Relaxed structures from a DFT study of interstitial H in a stack of orthorhombic Hf0.5Zr0.5O2 between TiN(111) electrodes with 5.6 more O per nm²

They can include metastable forms and reference structures, such as a clean host or a free molecule. Learned potentials proposed many of the starting structures, and made any amorphous part.

A periodic cell (HHf36N60O162Ti80Zr36), relaxed in r2SCAN:
375
Lattice="15.1531 0 0 0 10.5307 0 -0.4786 1.3889 25.1728" pbc="T T T"
Ti 1.723 2.501 0.023
Ti 7.704 2.514 0.011
Ti 4.68 2.576 0.011
Ti 9.196 5.102 0.042
Ti 1.704 7.784 0.04
Ti 7.732 7.797 0.004
Ti 10.735 7.821 0.023
Ti 4.653 7.85 0.01
Ti 3.166 10.374 0.045
Ti 9.198 10.363 0.043
Ti 3.202 5.131 0.066
N 13.783 0.848 1.041
N 12.297 3.454 0.955
N 1.668 0.775 1.127
N 4.686 0.793 1.116
N 7.704 0.789 1.132
N 10.722 0.79 1.097
N 0.192 3.443 1.065
N 6.159 3.418 1.089
N 1.656 6.038 1.116
N 10.757 6.036 1.068
N 4.686 6.08 1.136
N 7.701 6.058 1.116
N 13.801 6.106 1.104
N 0.144 8.714 1.078
N 6.203 8.703 1.105
N 9.22 8.66 1.146
N 12.273 8.731 1.083
N 3.182 3.402 1.16
N 9.193 3.411 1.175
N 3.178 8.672 1.171
Ti 7.547 4.292 2.234
Ti 10.894 4.272 2.164
Ti 13.812 4.324 2.24
Ti 0.128 1.674 2.265
Ti 3.163 1.665 2.302
Ti 6.199 1.666 2.32
Ti 9.231 1.679 2.305
Ti 12.282 1.685 2.259
Ti 1.66 4.306 2.298
Ti 4.678 4.294 2.331
Ti 6.198 6.946 2.306
Ti 0.126 6.953 2.281
Ti 3.193 6.95 2.322
Ti 9.231 6.971 2.283
Ti 12.277 6.96 2.296
Ti 1.664 9.572 2.296
Ti 4.685 9.556 2.321
Ti 7.71 9.566 2.319
Ti 10.738 9.573 2.283
Ti 13.784 9.606 2.27
H 9.256 4.256 3.215
N 1.65 2.555 3.534
N 10.751 2.568 3.531
N 13.781 2.57 3.501
N 0.141 5.192 3.525
N 12.277 5.192 3.505
N 1.648 7.822 3.537
N 10.755 7.815 3.538
N 13.784 7.835 3.518
N 0.138 10.462 3.527
N 12.269 10.472 3.511
N 4.687 2.537 3.566
N 7.711 2.545 3.579
N 3.168 5.182 3.557
N 6.184 5.166 3.571
N 9.22 5.223 3.583
N 4.694 7.811 3.572
N 7.715 7.795 3.57
N 3.175 10.448 3.557
N 6.197 10.429 3.567
N 9.224 10.434 3.559
Ti 1.644 0.812 4.781
Ti 4.691 0.791 4.814
Ti 7.692 0.76 4.817
Ti 10.759 0.796 4.773
Ti 13.784 0.813 4.768
Ti 0.134 3.429 4.773
Ti 3.167 3.424 4.804
Ti 6.213 3.379 4.837
Ti 12.268 3.441 4.75
Ti 1.644 6.074 4.781
Ti 4.689 6.052 4.806
Ti 10.78 6.082 4.814
Ti 13.788 6.065 4.773
Ti 6.211 8.649 4.832
Ti 0.132 8.699 4.778
Ti 3.166 8.693 4.803
Ti 9.232 8.677 4.802
Ti 12.283 8.708 4.76
Ti 9.225 3.333 4.944
Ti 7.664 6.047 4.855
N 3.164 1.695 5.948
N 12.272 1.705 5.941
N 12.286 6.971 5.946
N 10.746 9.598 5.948
N 6.191 1.624 6.034
N 9.246 1.617 6
N 0.145 1.686 5.969
N 1.645 4.322 5.953
N 4.674 4.278 6.004
N 10.752 4.337 5.96
N 13.77 4.317 5.972
N 6.175 6.898 6.038
N 9.247 6.915 5.974
N 0.146 6.952 5.973
N 3.17 6.963 5.953
N 4.674 9.544 5.997
N 7.726 9.508 6.05
N 1.647 9.593 5.962
N 13.776 9.586 5.967
N 7.717 4.244 6.066
Ti 1.693 2.574 7.047
Ti 12.224 5.219 7.038
Ti 1.695 7.837 7.049
Ti 10.784 7.855 7.035
Ti 12.228 10.483 7.029
Ti 7.718 2.425 7.134
Ti 4.647 2.529 7.101
Ti 10.785 2.587 7.05
Ti 13.779 2.565 7.054
Ti 6.188 5.121 7.108
Ti 0.153 5.203 7.06
Ti 3.134 5.234 7.052
Ti 9.253 5.205 7.091
Ti 7.731 7.698 7.116
Ti 4.658 7.805 7.102
Ti 13.775 7.83 7.058
Ti 6.184 10.382 7.108
Ti 0.144 10.473 7.055
Ti 3.148 10.504 7.053
Ti 9.257 10.471 7.085
O 1.626 0.853 8.339
O 10.762 0.853 8.282
O 3.161 3.496 8.288
O 12.303 3.499 8.325
O 1.629 6.118 8.344
O 10.749 6.147 8.289
O 3.165 8.763 8.288
O 12.308 8.773 8.304
O 4.558 0.636 8.539
O 7.557 0.624 8.535
O 13.963 0.812 8.526
O 6.352 3.237 8.539
O 9.362 3.252 8.543
O -0.033 3.436 8.527
O 4.552 5.902 8.531
O 7.546 5.885 8.527
O 13.971 6.073 8.534
O 6.365 8.52 8.544
O 9.355 8.52 8.52
O -0.043 8.705 8.54
Hf 0.469 1.78 9.786
Hf 13.46 4.414 9.78
Hf 0.463 7.041 9.794
Hf 13.46 9.672 9.773
Hf 5.87 1.556 9.897
Hf 8.036 4.182 9.881
Hf 5.858 6.815 9.891
Hf 8.015 9.45 9.86
Hf 10.61 1.943 10.006
Hf 3.298 4.582 10.022
Hf 10.578 7.195 10.03
Hf 3.307 9.845 10.023
O 12.079 5.785 10.613
O 12.088 11.075 10.631
O 1.839 3.178 10.653
O 9.247 5.737 10.723
O 1.839 8.443 10.653
O 4.599 3.131 10.781
O 4.61 8.407 10.787
O 12.016 8.521 10.82
O 9.306 11.059 10.757
O 1.912 0.633 10.872
O 12.019 3.249 10.854
O 6.651 5.19 10.905
O 1.901 5.895 10.875
O 7.214 7.83 10.949
O 7.214 2.588 10.95
O 6.704 10.485 10.952
O 14.51 3.185 11.138
O 14.503 8.442 11.15
O 14.575 11.072 11.134
O 14.564 5.819 11.159
O 9.433 8.628 11.197
O 4.444 0.664 11.264
O 9.48 3.291 11.266
O 4.429 5.936 11.26
Zr 13.047 1.905 12.144
Zr 3.073 2.111 12.094
Zr 10.859 4.688 12.089
Zr 3.076 7.379 12.097
Zr 10.854 10.006 12.061
Zr 0.896 4.551 12.179
Zr 13.04 7.196 12.158
Zr 0.902 9.818 12.171
O 10.663 6.805 12.268
Zr 8.441 1.678 12.418
Zr 5.469 4.326 12.423
Zr 8.457 7.007 12.421
Zr 5.457 9.611 12.446
O 1.651 3.059 13.443
O 11.827 3.191 13.401
O 12.404 5.629 13.373
O 2.126 5.846 13.44
O 7.08 5.76 13.42
O 1.647 8.331 13.448
O 6.894 8.387 13.445
O 11.904 8.531 13.418
O 12.297 10.974 13.417
O 2.109 11.104 13.449
O 6.871 3.116 13.464
O 7.026 11.016 13.463
O 4.317 2.657 13.698
O 4.332 7.929 13.697
O 9.606 10.528 13.668
O 9.661 5.196 13.766
O 14.198 2.432 13.882
O -0.191 5.055 13.935
O 14.201 7.69 13.882
O -0.238 10.348 13.886
O 9.216 2.563 14.081
O 4.711 5.236 14.092
O 9.207 7.858 14.125
O 4.683 10.507 14.113
Hf 10.91 1.591 14.613
Hf 10.936 6.861 14.565
Hf 0.718 1.557 14.71
Hf 5.821 1.628 14.745
Hf 3.028 4.233 14.66
Hf 8.103 4.238 14.725
Hf 13.257 4.174 14.666
Hf 0.724 6.822 14.706
Hf 5.848 6.883 14.726
Hf 3.014 9.494 14.675
Hf 8.097 9.527 14.733
Hf 13.252 9.482 14.688
O 12.198 5.596 15.847
O 11.858 2.952 15.899
O 11.848 8.222 15.899
O 12.194 10.852 15.923
O 1.751 2.943 15.962
O 6.788 2.991 16.01
O 2.101 5.58 15.972
O 7.136 5.621 15.97
O 1.755 8.205 15.971
O 6.797 8.26 15.999
O 2.084 10.843 15.986
O 7.129 10.895 15.99
O 9.835 6.343 16.332
O 9.819 1.06 16.366
O 4.124 3.697 16.4
O 14.252 8.945 16.436
O 4.122 8.966 16.408
O -0.299 1.025 16.452
O 4.78 1.115 16.517
O 9.149 3.726 16.467
O 14.231 3.674 16.452
O -0.282 6.3 16.452
O 4.79 6.384 16.49
O 9.144 9.02 16.486
Zr 8.197 1.943 17.249
Zr 13.196 1.92 17.214
Zr 10.836 4.587 17.152
Zr 8.227 7.201 17.245
Zr 13.211 7.205 17.18
Zr 10.82 9.841 17.219
Zr 3.113 1.951 17.287
Zr 0.731 4.559 17.26
Zr 5.751 4.585 17.272
Zr 3.129 7.211 17.275
Zr 0.725 9.829 17.297
Zr 5.753 9.843 17.271
O 12.197 5.849 18.407
O 11.829 3.213 18.455
O 7.138 5.902 18.527
O 11.856 8.479 18.466
O 12.187 11.121 18.526
O 7.143 11.153 18.536
O 1.761 3.258 18.575
O 6.815 3.271 18.581
O 2.086 5.881 18.563
O 1.779 8.522 18.583
O 6.802 8.53 18.59
O 2.071 11.161 18.584
O 14.258 2.524 18.926
O 9.784 5.194 18.857
O 14.257 7.833 18.923
O 9.202 2.542 18.976
O 4.155 2.585 19.017
O -0.313 5.187 18.968
O 4.716 5.201 18.989
O 4.169 7.848 19.008
O 9.219 7.824 18.957
O -0.309 10.441 19.026
O 9.793 10.444 18.954
O 4.722 10.467 18.996
Hf 13.164 4.257 19.689
Hf 10.899 6.894 19.714
Hf 10.845 1.648 19.77
Hf 0.699 1.663 19.823
Hf 5.817 1.664 19.774
Hf 3.094 4.29 19.84
Hf 8.217 4.3 19.789
Hf 0.698 6.917 19.769
Hf 5.824 6.928 19.784
Hf 3.131 9.542 19.844
Hf 8.182 9.532 19.808
Hf 13.168 9.514 19.762
O 12.17 5.582 20.915
O 11.849 2.96 21.03
O 11.822 8.234 21.031
O 7.103 5.563 21.076
O 7.109 10.84 21.08
O 12.193 10.907 21.134
O 1.702 2.967 21.169
O 6.765 2.968 21.185
O 2.073 5.612 21.16
O 1.685 8.24 21.178
O 6.81 8.199 21.211
O 2.121 10.863 21.172
O 14.218 3.618 21.329
O 9.701 6.221 21.259
O 9.231 3.595 21.429
O -0.345 6.323 21.401
O 4.724 6.274 21.408
O 14.169 8.946 21.417
O 4.749 11.547 21.421
O 9.726 11.494 21.389
O 4.121 3.631 21.54
O 4.136 8.866 21.546
O 9.228 8.861 21.468
O -0.314 11.529 21.517
Zr 8.196 1.91 22.239
Zr 10.821 9.793 22.233
Zr 3.151 1.912 22.27
Zr 13.275 2.052 22.343
Zr 10.841 4.659 22.279
Zr 3.129 7.095 22.316
Zr 8.234 7.061 22.294
Zr 0.604 9.784 22.265
Zr 0.47 4.672 22.357
Zr 5.691 4.669 22.385
Zr 5.69 9.911 22.391
Zr 13.275 7.223 22.505
O 11.715 6.218 23.293
O 14.07 5.447 23.597
O 11.825 3.172 23.717
O 6.997 5.823 23.747
O -0.302 2.99 23.811
O 9.529 5.327 23.761
O 4.201 5.704 23.849
O -0.263 8.39 23.812
O 11.821 8.719 23.752
O 7.168 11.006 23.776
O 5.713 3.179 23.895
O 1.448 5.704 23.897
O 5.707 8.471 23.926
O 1.218 10.903 23.922
O 4.212 10.954 23.858
O 13.305 11.129 23.877
O 8.647 2.854 23.988
O 2.718 2.966 23.974
O 8.71 8.19 23.973
O 2.707 8.274 23.964
O 10.223 10.891 23.952
Ti 13.368 4.014 25.071
Ti -0.346 6.609 25.091
Ti 11.839 6.7 25.148
Ti 13.306 9.247 25.106
Ti -0.297 11.872 25.141
Ti 11.768 11.879 25.144
Ti 10.168 3.916 25.15
Ti 5.673 6.604 25.154
Ti 5.711 11.858 25.156

A periodic cell (HHf36N60O162Ti80Zr36), relaxed in r2SCAN:
375
Lattice="15.1531 0 0 0 10.5307 0 -0.4786 1.3889 25.1728" pbc="T T T"
Ti 1.73 2.496 0.029
Ti 7.708 2.51 0.001
Ti 4.68 2.563 0.012
Ti 9.207 5.096 0.017
Ti 12.31 5.238 0.016
Ti 1.704 7.775 0.043
Ti 4.662 7.834 0.012
Ti 7.745 7.795 -0.001
Ti 10.74 7.817 0.021
Ti 9.205 10.346 0.037
Ti 3.178 10.367 0.047
Ti 3.214 5.125 0.07
N 12.258 3.451 0.998
N 1.674 0.771 1.128
N 4.693 0.788 1.119
N 7.706 0.776 1.122
N 10.732 0.775 1.092
N 13.784 0.838 1.052
N 0.189 3.437 1.076
N 6.196 3.428 1.099
N 9.236 3.351 1.135
N 1.657 6.029 1.117
N 7.71 6.05 1.103
N 10.761 6.019 1.067
N 4.705 6.068 1.143
N 13.791 6.088 1.119
N 0.143 8.702 1.074
N 6.21 8.703 1.099
N 12.28 8.719 1.082
N 3.184 3.386 1.16
N 9.228 8.64 1.154
N 3.182 8.658 1.169
Ti 12.288 1.69 2.245
Ti 7.774 4.245 2.178
Ti 9.234 1.642 2.309
Ti 0.13 1.663 2.275
Ti 3.171 1.653 2.316
Ti 6.206 1.67 2.312
Ti 1.666 4.295 2.295
Ti 4.669 4.267 2.297
Ti 10.743 4.286 2.277
Ti 13.8 4.316 2.253
Ti 0.128 6.938 2.293
Ti 3.203 6.934 2.324
Ti 9.238 6.923 2.301
Ti 6.208 6.975 2.279
Ti 12.283 6.957 2.289
Ti 4.693 9.55 2.318
Ti 1.67 9.564 2.297
Ti 7.716 9.553 2.324
Ti 10.745 9.558 2.284
Ti 13.784 9.601 2.264
N 1.652 2.548 3.538
N 10.749 2.55 3.525
N 13.782 2.562 3.505
N 0.14 5.185 3.528
N 6.158 5.194 3.548
N 9.217 5.168 3.546
N 12.268 5.188 3.514
N 1.65 7.811 3.536
N 10.759 7.812 3.538
N 13.785 7.829 3.519
N 0.138 10.454 3.527
N 12.271 10.465 3.51
N 4.69 2.522 3.573
N 7.702 2.534 3.566
N 3.179 5.174 3.561
N 4.703 7.803 3.575
N 7.726 7.805 3.574
N 3.177 10.437 3.559
N 6.202 10.421 3.568
N 9.229 10.43 3.557
H 6.983 4.684 3.917
Ti 1.64 0.808 4.79
Ti 4.687 0.764 4.805
Ti 7.712 0.764 4.813
Ti 10.75 0.807 4.782
Ti 13.781 0.804 4.763
Ti 0.128 3.428 4.768
Ti 3.169 3.417 4.807
Ti 9.223 3.427 4.793
Ti 12.275 3.439 4.758
Ti 1.643 6.07 4.789
Ti 4.657 6.067 4.842
Ti 10.752 6.053 4.776
Ti 13.787 6.061 4.78
Ti 6.213 8.648 4.849
Ti 0.131 8.696 4.773
Ti 3.17 8.685 4.798
Ti 9.247 8.691 4.791
Ti 12.287 8.709 4.766
Ti 6.152 3.242 4.94
Ti 7.784 6.155 4.906
N 12.271 1.706 5.936
N 10.744 4.334 5.944
N 10.761 9.603 5.945
N 0.14 1.681 5.97
N 3.165 1.686 5.959
N 9.247 1.66 5.969
N 7.703 4.25 6.042
N 1.645 4.321 5.959
N 4.67 4.272 6.01
N 13.771 4.31 5.967
N 0.145 6.946 5.971
N 6.188 6.896 6.043
N 9.295 6.95 5.99
N 3.155 6.964 5.961
N 12.274 6.969 5.95
N 4.676 9.533 6.008
N 1.647 9.585 5.959
N 13.777 9.585 5.963
N 6.189 1.567 6.062
N 7.728 9.513 6.061
Ti 1.682 2.572 7.05
Ti 10.771 2.596 7.028
Ti 12.223 5.213 7.032
Ti 10.774 7.862 7.037
Ti 12.237 10.494 7.028
Ti 7.736 2.428 7.125
Ti 4.643 2.523 7.12
Ti 13.776 2.562 7.056
Ti 6.191 5.125 7.095
Ti 0.14 5.194 7.062
Ti 3.148 5.229 7.056
Ti 9.25 5.201 7.093
Ti 7.748 7.696 7.137
Ti 1.69 7.835 7.05
Ti 4.651 7.789 7.108
Ti 13.79 7.835 7.058
Ti 6.183 10.392 7.114
Ti 0.141 10.462 7.058
Ti 3.145 10.49 7.057
Ti 9.266 10.466 7.086
O 1.623 0.847 8.338
O 10.757 0.868 8.27
O 3.156 3.493 8.293
O 12.297 3.494 8.325
O 1.622 6.116 8.343
O 10.759 6.148 8.288
O 3.163 8.757 8.294
O 12.315 8.78 8.298
O 4.554 0.63 8.548
O 7.562 0.622 8.541
O 13.96 0.809 8.524
O 6.358 3.234 8.539
O 9.356 3.267 8.52
O -0.035 3.436 8.526
O 4.55 5.903 8.535
O 7.549 5.885 8.522
O 13.974 6.076 8.537
O 6.364 8.518 8.547
O 9.372 8.522 8.53
O -0.04 8.706 8.543
Hf 0.47 1.78 9.786
Hf 13.459 4.415 9.777
Hf 0.464 7.039 9.797
Hf 13.462 9.673 9.773
Hf 5.875 1.555 9.898
Hf 8.033 4.183 9.874
Hf 5.856 6.818 9.893
Hf 8.018 9.453 9.858
Hf 10.615 1.95 9.998
Hf 3.297 4.582 10.025
Hf 10.579 7.194 10.028
Hf 3.308 9.846 10.024
O 12.08 5.787 10.615
O 12.089 11.079 10.626
O 1.838 3.179 10.654
O 9.246 5.739 10.722
O 1.839 8.444 10.657
O 4.599 3.131 10.781
O 4.612 8.409 10.791
O 12.015 8.523 10.817
O 9.312 11.063 10.752
O 1.914 0.635 10.872
O 12.02 3.253 10.854
O 6.649 5.19 10.9
O 1.901 5.895 10.877
O 7.218 7.828 10.945
O 7.214 2.591 10.951
O 6.71 10.486 10.957
O 14.511 3.187 11.137
O 14.575 11.075 11.134
O 14.563 5.821 11.161
O 14.502 8.444 11.152
O 9.433 8.632 11.202
O 4.448 0.666 11.268
O 9.482 3.293 11.252
O 4.428 5.938 11.264
Zr 13.047 1.909 12.142
Zr 3.074 2.113 12.094
Zr 10.859 4.69 12.087
Zr 3.075 7.381 12.099
Zr 10.855 10.01 12.057
Zr 0.895 4.552 12.18
Zr 13.039 7.198 12.157
Zr 0.903 9.82 12.171
O 10.664 6.807 12.267
Zr 8.443 1.68 12.413
Zr 5.469 4.329 12.422
Zr 8.459 7.011 12.419
Zr 5.457 9.615 12.449
O 1.651 3.062 13.444
O 11.827 3.195 13.401
O 12.403 5.633 13.373
O 2.125 5.849 13.441
O 7.079 5.763 13.415
O 1.647 8.334 13.449
O 6.896 8.391 13.441
O 11.904 8.535 13.414
O 12.297 10.978 13.415
O 2.109 11.107 13.449
O 6.87 3.119 13.463
O 7.026 11.02 13.463
O 4.316 2.66 13.698
O 4.332 7.933 13.699
O 9.607 10.533 13.665
O 9.66 5.2 13.764
O 14.198 2.436 13.882
O -0.191 5.058 13.937
O 14.2 7.693 13.883
O -0.237 10.352 13.887
O 9.217 2.569 14.075
O 4.711 5.239 14.092
O 9.207 7.862 14.126
O 4.683 10.511 14.116
Hf 10.91 1.596 14.61
Hf 10.936 6.866 14.564
Hf 0.718 1.561 14.71
Hf 5.821 1.633 14.743
Hf 3.027 4.237 14.66
Hf 8.102 4.242 14.721
Hf 13.256 4.179 14.666
Hf 0.722 6.826 14.707
Hf 5.849 6.887 14.723
Hf 3.013 9.499 14.675
Hf 8.097 9.532 14.731
Hf 13.251 9.486 14.686
O 12.197 5.602 15.847
O 11.857 2.957 15.899
O 11.847 8.227 15.896
O 12.193 10.858 15.921
O 1.75 2.948 15.962
O 6.787 2.997 16.008
O 2.1 5.585 15.974
O 7.136 5.627 15.966
O 1.754 8.21 15.972
O 6.796 8.267 15.994
O 2.083 10.848 15.986
O 7.128 10.901 15.989
O 9.835 6.348 16.333
O 9.818 1.066 16.363
O 4.122 3.702 16.4
O 4.119 8.971 16.41
O 14.25 8.952 16.435
O -0.299 1.032 16.453
O 4.779 1.122 16.517
O 9.148 3.732 16.464
O 14.229 3.681 16.454
O -0.283 6.306 16.454
O 4.79 6.39 16.489
O 9.142 9.027 16.485
Zr 8.197 1.949 17.246
Zr 13.196 1.927 17.214
Zr 10.834 4.593 17.152
Zr 8.226 7.207 17.241
Zr 13.208 7.212 17.179
Zr 10.819 9.849 17.217
Zr 3.112 1.957 17.287
Zr 0.729 4.566 17.262
Zr 5.751 4.59 17.269
Zr 3.127 7.215 17.276
Zr 0.723 9.835 17.297
Zr 5.751 9.85 17.267
O 12.196 5.855 18.408
O 11.828 3.221 18.456
O 7.136 5.907 18.521
O 11.854 8.485 18.461
O 12.186 11.127 18.522
O 7.142 11.158 18.534
O 1.759 3.265 18.575
O 6.812 3.276 18.579
O 2.083 5.888 18.564
O 1.777 8.529 18.583
O 6.798 8.534 18.583
O 2.071 11.168 18.584
O 14.255 2.532 18.93
O 9.782 5.201 18.857
O 14.255 7.842 18.923
O 9.2 2.549 18.973
O 4.152 2.592 19.019
O -0.314 5.194 18.972
O 4.714 5.208 18.987
O 9.215 7.831 18.955
O 4.164 7.854 19.009
O -0.309 10.449 19.026
O 4.722 10.474 18.996
O 9.793 10.452 18.954
Hf 13.161 4.267 19.692
Hf 10.897 6.902 19.713
Hf 0.699 1.671 19.822
Hf 5.816 1.671 19.773
Hf 10.845 1.659 19.767
Hf 3.09 4.298 19.841
Hf 8.215 4.306 19.787
Hf 0.695 6.926 19.771
Hf 5.821 6.932 19.777
Hf 8.175 9.542 19.8
Hf 13.166 9.522 19.76
Hf 3.129 9.55 19.843
O 12.169 5.596 20.92
O 11.845 2.972 21.03
O 11.818 8.247 21.021
O 7.101 5.574 21.068
O 7.108 10.85 21.077
O 12.197 10.922 21.129
O 1.702 2.977 21.167
O 6.765 2.98 21.181
O 2.069 5.623 21.163
O 1.684 8.249 21.179
O 6.803 8.211 21.201
O 2.12 10.871 21.172
O 14.214 3.629 21.335
O 9.702 6.235 21.264
O 9.231 3.609 21.427
O -0.35 6.34 21.405
O 4.725 6.282 21.407
O 14.164 8.96 21.419
O 9.73 11.51 21.388
O 4.749 11.557 21.422
O 4.12 3.641 21.539
O 4.133 8.875 21.546
O 9.219 8.873 21.462
O -0.31 11.542 21.519
Zr 8.196 1.919 22.234
Zr 10.819 9.805 22.223
Zr 3.15 1.922 22.265
Zr 13.273 2.057 22.338
Zr 10.846 4.671 22.28
Zr 3.133 7.108 22.31
Zr 8.225 7.082 22.277
Zr 0.602 9.794 22.265
Zr 0.461 4.693 22.358
Zr 5.692 4.676 22.384
Zr 5.689 9.921 22.395
Zr 13.265 7.246 22.518
O 11.7 6.253 23.307
O 14.056 5.463 23.603
O 11.842 3.187 23.723
O 7.011 5.821 23.738
O 11.851 8.769 23.714
O -0.296 3.005 23.817
O 9.546 5.301 23.76
O -0.26 8.384 23.81
O 7.174 11.002 23.772
O 5.716 3.181 23.895
O 1.443 5.687 23.91
O 4.213 5.7 23.851
O 5.714 8.466 23.919
O 1.218 10.896 23.929
O 4.216 10.948 23.856
O 13.317 11.148 23.877
O 8.66 2.84 23.985
O 2.726 2.96 23.976
O 8.722 8.187 23.965
O 2.712 8.264 23.967
O 10.223 10.887 23.953
Ti 13.39 3.99 25.078
Ti -0.357 6.608 25.102
Ti 13.307 9.21 25.105
Ti -0.304 11.875 25.145
Ti 10.17 3.907 25.156
Ti 5.684 6.591 25.16
Ti 5.714 11.837 25.159
Ti 11.78 11.854 25.151
